Relaxed structures: SrTiO3/KTa0.75Nb0.25O3 on KTa0.75Nb0.25O3(001)

Each layer is strained to the substrate's lattice, and an alloy is one ordered cell. In a superlattice, the layers' middles were held while the interfaces relaxed.

Bulk SrTiO3, strained in its (001) plane, started from a⁻a⁻c⁻ tilts (SrTiO3), relaxed in r2SCAN:
{"group": "C2/c", "cell": {"a": 9.552, "b": 5.645, "c": 5.645, "beta": 126.22}, "sites": [["O", "4e", 0, 0.2242, 0.25], ["O", "8f", 0.2372, 0.4998, 0.237], ["Sr", "4e", 0, 0.2492, 0.75], ["Ti", "4d", 0.25, 0.25, 0.5]]}

A superlattice of the two layers (11 K, 3 Nb, 72 O, 13 Sr, 8 Ta and 13 Ti atoms), relaxed in r2SCAN:
120
Lattice="5.645 0 0 0 5.645 0 0.0002 0.0006 46.9965" pbc="T T T"
Ta 0.042 0 0.059
Ti 2.901 2.822 0.054
O 0.03 0 2.01
K 2.82 0 1.994
O 2.807 2.822 1.996
K 5.64 2.822 1.992
Ta 5.571 0 4.021
O 1.435 1.406 3.999
O 4.265 1.409 3.987
Nb 2.741 2.823 3.969
O 1.435 4.239 3.999
O 4.265 4.236 3.987
O 0.008 0 5.992
K 2.808 0 5.991
O 2.832 2.823 5.992
K 5.627 2.823 5.99
Ta 0 0 7.983
O 1.411 1.411 7.983
O 4.234 1.411 7.983
Ta 2.823 2.823 7.983
O 1.411 4.234 7.983
O 4.234 4.234 7.983
O 0 0 9.978
K 2.823 0 9.982
K 0 2.823 9.982
O 2.822 2.823 9.977
Ta 0 0 11.974
O 1.41 1.41 11.974
O 4.235 1.41 11.974
Nb 2.823 2.823 11.974
O 1.41 4.235 11.974
O 4.235 4.235 11.974
O 0 0 13.97
K 2.823 0 13.967
K 0 2.823 13.967
O 2.823 2.823 13.971
Ta 0.014 0 15.961
O 1.41 1.411 15.962
O 4.234 1.412 15.967
Ta 2.835 2.823 15.965
O 1.41 4.235 15.961
O 4.235 4.233 15.967
K 2.841 0 17.942
O 0.002 0 17.957
K 0.024 2.823 17.957
O 2.807 2.823 17.954
Ta 0.073 0.001 19.958
O 1.414 1.393 19.996
O 4.201 1.389 19.954
Nb 2.902 2.823 19.966
O 1.414 4.253 19.996
O 4.2 4.257 19.954
O 5.553 0.001 21.904
O 2.85 2.823 21.903
K 0.051 2.823 21.994
Sr 2.918 0.001 22.051
Ti 0.155 0.001 23.889
O 1.411 1.367 23.853
Ti 2.951 2.823 23.911
O 1.411 4.28 23.853
O 4.178 1.412 23.961
O 4.178 4.234 23.961
O 0.105 0.001 25.81
Sr 2.828 0.001 25.818
Sr 0.021 2.823 25.778
O 2.711 2.823 25.811
Ti 5.534 0.001 27.729
O 4.275 1.403 27.653
Ti 2.72 2.823 27.748
O 4.275 4.243 27.653
O 1.453 1.424 27.825
O 1.453 4.222 27.825
Sr 2.789 0.001 29.673
O 5.53 0.001 29.664
O 2.985 2.823 29.664
Sr 5.605 2.823 29.662
O 1.411 1.412 31.485
O 1.412 4.234 31.485
Ti 0 0.001 31.585
Ti 2.823 2.823 31.585
O 4.234 1.412 31.684
O 4.234 4.234 31.684
O 0.147 0.001 33.511
Sr 2.819 0.001 33.511
Sr 0.004 2.823 33.511
O 2.676 2.823 33.511
O 4.234 1.412 35.338
O 4.234 4.234 35.338
Ti 0 0.001 35.438
Ti 2.823 2.823 35.438
O 1.411 1.412 35.537
O 1.412 4.234 35.537
Sr 2.827 0.001 37.364
O 5.498 0.001 37.364
O 2.97 2.823 37.364
Sr 5.641 2.823 37.364
O 1.372 1.401 39.192
O 1.372 4.246 39.192
Ti 0.096 0.001 39.274
Ti 2.923 2.823 39.306
O 4.197 1.421 39.391
O 4.197 4.225 39.391
O 0.137 0.001 41.216
Sr 2.811 0.001 41.222
Sr 0.008 2.823 41.21
O 2.679 2.823 41.217
Ti 5.545 0.001 43.114
O 4.267 1.4 43.057
O 4.267 4.246 43.057
O 1.441 1.421 43.225
Ti 2.714 2.823 43.169
O 1.441 4.226 43.225
Sr 2.812 0.001 45.07
O 5.545 0.001 45.061
O 2.924 2.823 45.078
Sr 5.619 2.823 45.059
O 1.386 1.41 46.899
O 1.386 4.236 46.899
O 4.208 1.414 46.984
O 4.208 4.231 46.984
